Relaxed surfaces of LaLuO3 (R-3)

Miller indices refer to the conventional cell with roughly a = 15.4 Å, c = 18.8 Å. A slab's termination, or an adsorbate's site, needn't be the most stable one. Unless it was free, the lattice is the bulk crystal's, which may come from another functional.

A (0001) slab (32 La, 32 Lu and 96 O atoms), relaxed in r2SCAN with the first 77 atoms held:
160
Lattice="15.3763 0 0 -7.6881 13.3163 0 0 0 27.1631" pbc="T T F"
O 7.857 0.043 11.123
O 1.955 3.688 11.116
O 3.797 6.49 11.123
O 11.41 6.783 11.123
O -5.472 9.779 11.116
O 3.517 13.166 11.116
O 0.275 6.56 11.305
O -2.144 9.798 11.305
O 1.869 10.274 11.305
La 5.904 1.276 11.734
La 11.319 4.475 11.734
La 5.841 7.565 11.734
La -1.858 7.487 11.763
La 2.133 7.963 11.763
La -0.275 11.182 11.763
Lu 0 4.439 11.926
Lu 7.688 4.439 11.926
Lu -3.844 11.097 11.926
Lu 3.844 11.097 11.926
La 13.243 0.914 12.088
La 9.535 1.313 12.117
La 1.858 1.39 12.088
La 4.058 4.402 12.117
La 9.472 7.601 12.117
La 7.963 11.012 12.088
O -0.275 2.317 12.547
O 5.819 11.92 12.547
O -5.544 12.396 12.547
O 3.966 2.095 12.728
O 11.579 2.387 12.728
O -1.955 5.19 12.735
O 7.519 8.834 12.728
O 4.171 9.028 12.735
O -2.216 12.415 12.735
O 7.562 2.453 13.062
O 9.471 5.323 13.062
O 6.031 5.541 13.062
O 1.877 7.722 14.101
O -1.939 7.83 14.101
O 0.063 11.081 14.101
O 0.494 4.512 14.219
O -4.028 10.632 14.219
O 3.533 11.488 14.219
O 9.605 0.824 14.478
O 13.515 0.857 14.549
O 1.673 1.183 14.549
O 3.599 4.586 14.478
O 9.86 7.907 14.478
O 7.877 11.276 14.549
Lu -0.209 2.359 14.856
Lu -1.637 5.645 14.874
Lu 3.618 9.077 14.874
Lu -1.981 11.911 14.874
Lu 5.749 11.956 14.856
Lu -5.541 12.317 14.856
La 3.844 2.219 15.066
La 11.532 2.219 15.066
La 0 8.878 15.066
La 7.688 8.878 15.066
Lu 7.897 2.079 15.276
Lu 5.541 5.438 15.276
Lu 1.981 5.844 15.259
Lu 9.627 5.799 15.276
Lu -3.618 8.678 15.259
Lu 1.637 12.11 15.259
O 6.016 3.255 15.583
O 9.549 3.582 15.583
O 7.5 6.479 15.583
O -1.917 3.615 15.654
O 5.516 9.848 15.654
O -3.599 13.169 15.654
O -3.533 6.267 15.913
O 4.028 7.123 15.913
O -0.494 13.243 15.913
O -0.063 6.675 16.031
O 1.939 9.925 16.031
O -1.877 10.033 16.031
O -0.103 2.343 7.869
O 5.711 12.056 7.869
O -5.608 12.234 7.869
La 0 0 8.309
O 7.867 2.401 8.306
O 5.834 5.303 8.306
O 9.363 5.613 8.306
O 11.318 1.901 8.37
O 3.675 2.564 8.37
O 1.897 5.307 8.393
O 8.071 8.851 8.37
O -4.04 9.02 8.393
O 2.143 12.305 8.393
La 7.811 0.077 8.697
Lu 5.778 3.121 8.722
Lu 9.784 3.444 8.722
La 3.85 6.514 8.697
La 11.404 6.726 8.697
Lu 7.502 6.752 8.722
Lu 3.501 0.238 8.809
Lu 13.42 2.913 8.809
Lu 6.144 10.165 8.809
Lu 1.638 3.212 8.944
Lu -5.725 10.292 8.944
Lu 4.088 13.129 8.944
Lu 0.244 6.426 9.19
O -1.607 7.664 9.222
O 1.855 8.092 9.222
Lu -2.245 9.892 9.19
Lu 2.001 10.315 9.19
O -0.247 10.876 9.222
O 5.632 0.883 9.356
O 11.795 4.436 9.356
O 5.637 7.997 9.356
O 1.797 1.014 9.769
O 13.6 1.05 9.769
O -0.587 4.395 9.781
O 4.175 10.61 9.781
O 7.667 11.253 9.769
O -3.588 11.627 9.781
O 9.333 3.371 10.819
O 5.941 3.549 10.819
O 7.791 6.397 10.819
O 0.175 2.087 17.009
O -5.968 12.121 17.009
O 5.793 12.424 17.009
O 11.427 2.065 17.437
O 3.763 2.387 17.437
O 2.222 5.306 17.372
O -4.204 8.739 17.372
O 7.874 8.864 17.437
O 1.982 12.587 17.372
O 8.022 2.127 17.588
O 5.519 5.306 17.588
O 9.524 5.884 17.588
La 5.854 2.964 18.017
La 9.882 3.587 18.017
Lu -3.734 6.636 17.951
Lu 3.808 6.764 17.951
La 7.328 6.765 18.017
Lu -0.074 13.232 17.951
Lu 0 0 18.125
La -1.825 3.177 18.138
La 5.849 10.147 18.138
La -4.024 13.308 18.138
La 1.695 3.074 18.415
La 0.234 6.521 18.394
La -2.158 9.853 18.394
La -5.874 10.311 18.415
La 1.923 10.258 18.394
La 4.179 13.248 18.415
O 5.822 0.781 18.746
O 11.789 4.651 18.746
O -1.883 7.545 18.661
O 2.095 7.912 18.661
O 5.453 7.884 18.746
O -0.212 11.175 18.661
O 1.762 0.879 19.08
O 13.734 1.087 19.08
O -0.059 4.411 19.094
O 3.898 11.06 19.094
O -3.839 11.162 19.094
O 7.569 11.35 19.08

A (02-21) slab (32 La, 32 Lu and 96 O atoms), relaxed in r2SCAN with the first 72 atoms held:
160
Lattice="15.3763 0 0 -7.6881 13.3233 0 0 0 27.379" pbc="T T F"
O -0.063 0.176 11.339
O 4.089 6.428 11.367
O 7.194 6.697 11.384
O -1.657 10.322 11.418
O -0.189 13.011 11.374
O 13.507 3.081 11.51
O 5.733 9.897 11.641
O 1.783 10.249 11.624
O 4.155 13.252 11.684
La 7.413 2.097 11.944
Lu 2.148 5.391 11.904
Lu 6.052 12.065 11.924
Lu -5.707 12.494 11.864
Lu 1.939 12.496 11.912
La 3.631 8.715 11.981
Lu 3.844 2.222 12.079
Lu 11.532 2.222 12.079
Lu 0 8.883 12.079
Lu 7.688 8.883 12.079
La 0.275 2.346 12.213
Lu -1.939 5.271 12.245
Lu 9.325 5.702 12.234
La -3.631 9.051 12.177
Lu 5.707 5.272 12.293
Lu -2.148 12.375 12.253
O 11.221 4.515 12.474
O -1.783 7.517 12.534
O 9.643 7.87 12.517
O 9.558 1.362 12.648
O 1.657 7.445 12.739
O 7.751 4.267 12.819
O 0.189 4.755 12.784
O 8.183 11.07 12.774
O -4.089 11.339 12.791
O 2.216 1.019 13.052
O 5.544 1.203 13.096
O 3.66 4.229 13.281
O 1.861 12.046 14.105
O 5.771 12.124 14.098
O 11.859 2.296 14.299
O 7.413 8.762 14.286
O 3.891 8.957 14.281
O -0.126 9.293 14.33
O 5.812 5.738 14.45
O -1.673 11.937 14.413
O -0.169 2.225 14.48
O -2.172 5.321 14.498
O 9.627 5.702 14.552
O -3.722 8.859 14.556
La 9.821 1.025 14.979
Lu 11.306 4.328 14.966
La -1.784 7.65 14.997
La 9.547 8.021 15.007
Lu 7.479 10.953 15.016
La 1.847 8.022 15.09
La 0 4.443 15.218
La 7.688 4.443 15.218
La -3.844 11.105 15.218
La 3.844 11.105 15.218
La 13.53 0.865 15.346
La 5.83 0.866 15.428
La 1.784 1.237 15.439
Lu 0.209 11.257 15.42
Lu 4.07 4.559 15.47
La 5.555 7.862 15.456
O 3.722 0.027 15.879
O 5.749 3.185 15.884
O 2.172 3.566 15.937
O 9.565 3.148 15.986
O 0.169 6.662 15.956
O 9.361 10.273 16.022
O 7.814 12.917 16.106
O 11.45 4.43 7.925
O -1.784 7.61 7.984
O 9.504 7.668 7.974
O 3.894 4.431 8.111
O -0.191 4.449 8.237
O -0.072 11.101 8.207
O -3.591 11.241 8.229
O 5.462 0.924 8.4
O 1.944 1.191 8.398
O 7.484 4.783 8.411
O 13.479 1.179 8.492
O 5.973 7.506 8.485
La 11.516 6.651 8.626
La 5.823 3.246 8.715
La 1.852 3.567 8.678
La -5.492 9.856 8.655
La 9.513 3.685 8.874
La -1.856 9.735 8.921
Lu -4.072 13.203 8.91
La 0.004 0.025 8.973
La 13.192 3.44 9.027
La 3.96 6.552 8.996
La -0.218 13.236 8.987
Lu -0.346 6.465 9.096
Lu 7.914 6.797 9.198
La 5.873 9.67 9.206
La 1.705 10.142 9.234
Lu 11.831 0.168 9.537
O 3.681 8.914 9.497
O 7.844 2.13 9.622
O 5.752 11.983 9.647
O 2.227 12.474 9.61
O 1.743 5.856 9.794
O -3.909 8.795 9.832
O -5.882 11.98 9.758
O 11.137 2.167 9.935
O 0.177 8.5 9.913
O 7.976 9.113 9.922
O 9.66 5.621 10.091
O -1.995 5.698 10.122
O 3.997 0.192 10.987
O 2.162 3.24 11.021
O 5.455 3.428 11.074
O 7.956 0.143 16.104
O 3.512 6.563 16.126
O 1.906 10.11 16.288
O 5.846 10.153 16.301
O 3.793 13.239 16.27
O 11.715 4.655 17.061
O -2.196 7.808 17.314
O 9.69 7.637 17.352
O -0.484 11.182 17.548
O -0.171 4.098 17.61
O 7.538 4.739 17.587
O -3.56 10.986 17.606
O 13.752 1.373 17.711
O 5.79 7.466 17.827
O 5.672 0.957 17.986
O 1.793 1.452 18.009
Lu 6.118 3.165 18.013
Lu 1.967 3.705 18.048
O 4.209 4.309 17.962
Lu 7.772 0.036 18.198
Lu 9.666 3.606 18.158
Lu 3.734 6.752 18.223
Lu -5.584 9.836 18.203
Lu 7.634 13.135 18.2
Lu 13.083 3.617 18.29
La -4.143 13.129 18.331
La -0.247 6.549 18.446
Lu -2.052 9.579 18.408
Lu 5.783 9.756 18.391
Lu 1.541 10.172 18.392
Lu 11.512 6.676 18.458
O 3.505 8.972 18.543
La 11.716 0.17 18.61
O 8.084 2.145 18.581
La 8.025 6.829 18.726
O 1.94 5.747 18.832
O -6.043 11.94 18.774
O 5.879 11.939 18.759
O 1.896 12.288 18.824
O 11.345 2.421 18.886
O 7.782 9.196 18.901
O -0.038 8.859 19.033
O 9.838 5.493 19.212
O -3.901 8.757 19.243
O -2.162 5.513 19.261

A (01-12) slab (32 La, 32 Lu and 96 O atoms), relaxed in r2SCAN with the first 67 atoms held:
160
Lattice="10.8748 0 0 0 15.3763 0 0 0 29.7414" pbc="T T F"
O 1.497 9.565 11.91
O 9.738 13.204 11.95
Lu 5.433 0 12.031
La 10.871 0 12.031
Lu 5.433 7.688 12.031
La 10.871 7.688 12.031
O 1.128 2.172 12.112
O 9.37 5.812 12.151
O 9.458 9.627 12.214
La 5.352 11.746 12.208
Lu 0.047 4.07 12.303
O 4.353 5.733 12.258
O 3.877 13.72 12.322
O 4.055 1.783 12.448
Lu 2.746 6.052 13.741
O 0.939 11.716 13.736
La 8.125 13.593 13.701
O 6.806 7.413 13.763
O 1.655 15.188 13.838
O 9.485 0.169 13.914
O 6.644 3.891 13.871
O 4.049 8.183 13.861
La 7.828 9.547 13.924
Lu 2.361 9.669 13.94
La 7.875 1.847 13.992
Lu 2.387 1.939 13.98
O 9.647 3.517 14.021
O 3.839 11.287 14.03
O 6.883 11.654 14.04
O 1.237 7.625 14.091
O 6.398 15.25 14.105
O 1.638 4.155 14.23
La 8.216 5.555 14.199
Lu 2.682 13.229 14.189
O 4.02 1.861 15.511
O 3.952 5.771 15.55
Lu 5.438 7.479 15.624
O 9.45 9.832 15.633
O 4.287 13.704 15.7
La 0.018 15.102 15.695
O 1.024 1.869 15.845
O 9.325 13.16 15.776
La 5.431 3.844 15.876
Lu 10.868 3.844 15.876
O 9.838 5.819 15.908
La 5.431 11.532 15.876
Lu 10.868 11.532 15.876
O 1.537 9.904 15.977
Lu 5.424 0.209 16.129
La 10.844 7.963 16.058
O 6.575 9.361 16.053
O 1.412 13.232 16.119
O 6.91 1.917 16.202
O 6.842 5.827 16.241
O 9.224 3.533 17.522
La 2.645 2.133 17.554
O 4.464 7.814 17.647
Lu 8.18 9.836 17.563
O 9.625 0.063 17.662
O 1.215 4.171 17.732
O 3.979 11.41 17.713
O 7.023 11.777 17.723
Lu 8.475 5.749 17.772
La 2.987 5.841 17.76
O 1.377 7.519 17.838
Lu 8.501 13.395 17.813
La 3.034 13.518 17.829
La 10.525 7.377 7.915
O 4.187 9.568 7.944
O 4.136 13.543 7.93
O 9.364 2.22 8.053
La 5.514 11.473 8.117
La 5.723 3.947 8.155
O 9.138 5.525 8.17
O 4.85 6.031 8.158
O 0.601 9.541 8.191
La 10.694 0.373 8.289
O 10.019 13.485 8.296
O 6.413 1.677 8.425
Lu 5.599 15.031 8.376
Lu 10.617 3.87 8.548
O 1.275 2.366 8.562
O 1.084 5.81 8.586
O 6.959 9.607 8.563
Lu 10.597 11.491 8.579
Lu 5.457 7.997 8.701
O 6.876 13.448 8.663
La 2.586 9.775 9.626
Lu 8.087 2.096 9.831
O 4.095 3.699 9.782
La 3.016 5.784 9.949
O 9.593 7.739 9.943
O 6.982 4.104 10.019
O 9.123 11.262 9.979
La 2.974 13.502 9.999
O 4.461 0.064 10.062
O 4.248 11.467 10.077
O 1.167 11.794 10.05
Lu 8.5 13.474 10.06
O 1.346 15.215 10.06
O 9.216 0.218 10.159
Lu 8.425 5.759 10.19
La 2.688 1.802 10.284
O 4.01 7.949 10.305
O 6.842 7.274 10.367
Lu 8.075 9.316 10.356
O 9.776 3.67 10.458
O 6.819 13.626 11.625
O 6.959 1.655 11.744
La 5.451 3.623 11.846
O 1.444 5.72 11.799
O 6.486 9.661 11.832
Lu 10.843 11.278 11.862
O 6.85 14.904 17.817
O 4.077 0.261 17.949
O 9.197 7.86 17.918
Lu 8.118 1.636 17.99
O 4.244 3.769 17.958
La 2.748 9.445 17.987
O 9.926 11.379 17.962
Lu 10.772 3.755 19.328
O 6.759 5.821 19.326
O 7.044 9.404 19.428
O 6.572 1.939 19.559
O 1.421 1.961 19.648
Lu 5.541 7.69 19.641
La 5.522 11.349 19.646
O 1.388 13.462 19.625
O 9.498 5.458 19.663
Lu 5.529 15.296 19.655
O 1.196 9.905 19.805
Lu 10.843 11.725 19.849
La 10.789 0.041 19.889
O 4.396 13.421 19.863
O 9.345 13.478 19.853
O 9.435 2.013 20.04
O 4.008 6.098 19.987
La 0.094 7.438 19.984
La 5.269 3.988 20.105
O 4.134 9.459 20.115
O 1.128 5.25 20.376
O 4.008 0.502 21.081
Lu 2.754 13.766 21.272
O 7.109 15.004 21.251
La 7.968 5.901 21.389
Lu 2.518 9.759 21.422
Lu 2.502 1.772 21.451
Lu 2.68 5.756 21.529
O 9.589 11.211 21.467
La 7.749 1.804 21.552
O 6.464 7.602 21.611
O 9.378 7.737 21.596
La 7.912 9.458 21.629
O 3.433 3.706 21.702
O 6.738 11.595 21.66
O 1.277 0.013 21.827
O 6.915 3.818 21.832
O 1.918 7.74 21.77
O 2.526 11.814 21.927
La 8.277 13.078 21.873

A (11-20) slab (32 La, 32 Lu and 96 O atoms), relaxed in r2SCAN with the first 62 atoms held:
160
Lattice="10.8748 0 0 0.0086 15.3824 0 0 0 29.8742" pbc="T T F"
O 6.891 5.682 12.037
O 6.657 13.542 12.112
Lu 0.002 3.846 12.159
La 5.44 3.846 12.159
O 4.231 9.532 12.205
Lu 0.006 11.537 12.159
La 5.444 11.537 12.159
O 9.932 1.705 12.342
O 3.988 2.009 12.28
La 5.518 0.177 12.372
O 3.847 5.692 12.404
Lu 10.828 7.963 12.385
O 9.237 9.891 12.469
O 9.66 13.392 12.486
O 1.545 3.745 13.786
O 1.141 15.302 13.831
Lu 8.188 2.159 13.855
O 9.458 4.089 13.858
La 2.658 9.859 13.869
Lu 2.369 5.782 14.021
O 6.522 7.918 14.047
La 7.837 5.798 14.144
O 9.467 7.508 14.063
O 1.505 7.811 14.126
O 6.923 11.211 14.085
O 1.037 11.569 14.133
O 4.033 11.902 14.142
Lu 2.4 13.433 14.064
La 2.745 1.67 14.219
La 7.887 13.421 14.156
O 4.068 14.965 14.22
O 6.993 0.291 14.346
O 6.584 3.669 14.33
Lu 8.129 9.401 14.366
O 4.057 5.861 15.508
La 10.853 3.664 15.728
O 4.069 9.423 15.728
O 9.215 1.807 15.814
Lu 5.437 11.284 15.794
O 9.498 13.499 15.834
O 4.473 2.075 15.877
O 9.638 9.751 15.94
La 0 0 16.003
Lu 5.437 0 16.003
La 0.004 7.691 16.003
Lu 5.442 7.691 16.003
O 1.245 5.631 16.065
O 6.411 13.308 16.129
O 1.386 1.883 16.171
Lu 5.447 4.098 16.211
O 1.668 13.575 16.191
O 6.815 5.959 16.277
La 0.031 11.718 16.277
O 6.826 9.521 16.497
Lu 2.754 5.981 17.639
O 4.3 11.713 17.675
O 3.89 15.091 17.659
O 6.815 0.417 17.785
La 2.996 1.962 17.849
La 8.138 13.712 17.786
O 6.85 3.48 17.864
La 3.047 9.584 17.861
O 9.479 5.771 8.06
La 10.631 11.257 8.053
O 3.908 13.466 8.063
O 4.554 1.787 8.181
O 6.021 5.839 8.171
O 9.163 9.522 8.27
O 4.708 9.822 8.277
La 10.722 7.688 8.388
O 1.224 9.696 8.389
Lu 5.131 15.051 8.41
La 10.686 0.001 8.454
O 9.819 2.045 8.467
Lu 5.44 3.798 8.458
La 0.025 4.12 8.564
Lu 5.368 7.816 8.614
O 0.807 13.272 8.599
O 6.718 13.663 8.58
Lu 5.291 11.815 8.696
O 1.412 6.012 8.785
O 6.998 3.452 9.676
La 7.946 5.789 9.821
Lu 2.558 13.607 9.904
O 4.131 4.093 10.016
O 3.841 7.453 9.998
La 2.878 9.656 10.03
La 3.042 1.918 10.12
O 6.777 8.059 10.124
O 1.331 0.206 10.152
O 6.817 11.189 10.213
O 9.819 11.462 10.186
O 9.313 15.293 10.208
Lu 8.458 9.59 10.311
O 3.871 11.836 10.285
O 4.237 15.103 10.302
Lu 8.61 2.121 10.417
La 8.184 13.203 10.386
O 1.426 3.584 10.467
O 9.531 4.08 10.515
Lu 2.557 5.574 10.54
O 9.718 7.726 10.491
O 1.223 9.688 11.803
O 1.589 13.223 11.868
O 7.056 1.908 11.972
La 5.342 7.503 12.032
Lu 0.049 15.08 11.954
O 0.958 5.981 12.069
O 9.767 3.9 17.814
O 9.311 7.545 17.829
Lu 8.438 1.95 17.852
O 3.954 4.168 17.949
O 1.397 7.914 17.931
Lu 8.479 9.603 17.904
O 4.391 7.472 18.017
Lu 2.748 13.201 18.037
O 9.762 0.066 18.138
O 1.443 11.293 18.101
La 8.083 5.525 18.193
O 9.317 11.631 18.151
O 1.475 5.507 19.368
Lu 10.815 7.452 19.526
O 6.971 9.719 19.529
O 0.921 13.663 19.545
O 1.197 2.066 19.573
La 5.357 15.225 19.665
Lu 10.795 3.858 19.783
Lu 10.809 11.441 19.826
O 6.903 13.373 19.778
O 9.909 9.43 19.873
O 4.118 1.797 19.997
O 9.238 2.164 19.955
La 5.395 11.53 19.959
Lu 10.806 0.296 20.072
La 5.466 3.748 20.104
O 6.647 5.816 20.07
O 3.845 9.697 20.127
O 3.797 13.387 20.126
O 9.586 5.72 20.169
La 5.449 7.831 20.281
Lu 8.162 9.936 21.266
O 9.358 11.843 21.33
Lu 2.064 13.457 21.257
O 3.726 4.245 21.44
Lu 2.191 5.721 21.361
O 0.953 7.608 21.427
O 1.518 11.383 21.418
O 6.642 0.371 21.527
La 2.428 2.247 21.61
O 1.588 0.074 21.676
Lu 8.203 1.668 21.693
O 3.706 7.33 21.705
O 9.454 15.28 21.677
O 0.869 4.013 21.759
O 7.317 3.634 21.861
La 8.119 5.8 21.886
O 7.454 7.982 21.863
La 2.402 9.233 21.867
O 6.654 11.376 21.894
La 7.917 13.459 21.854
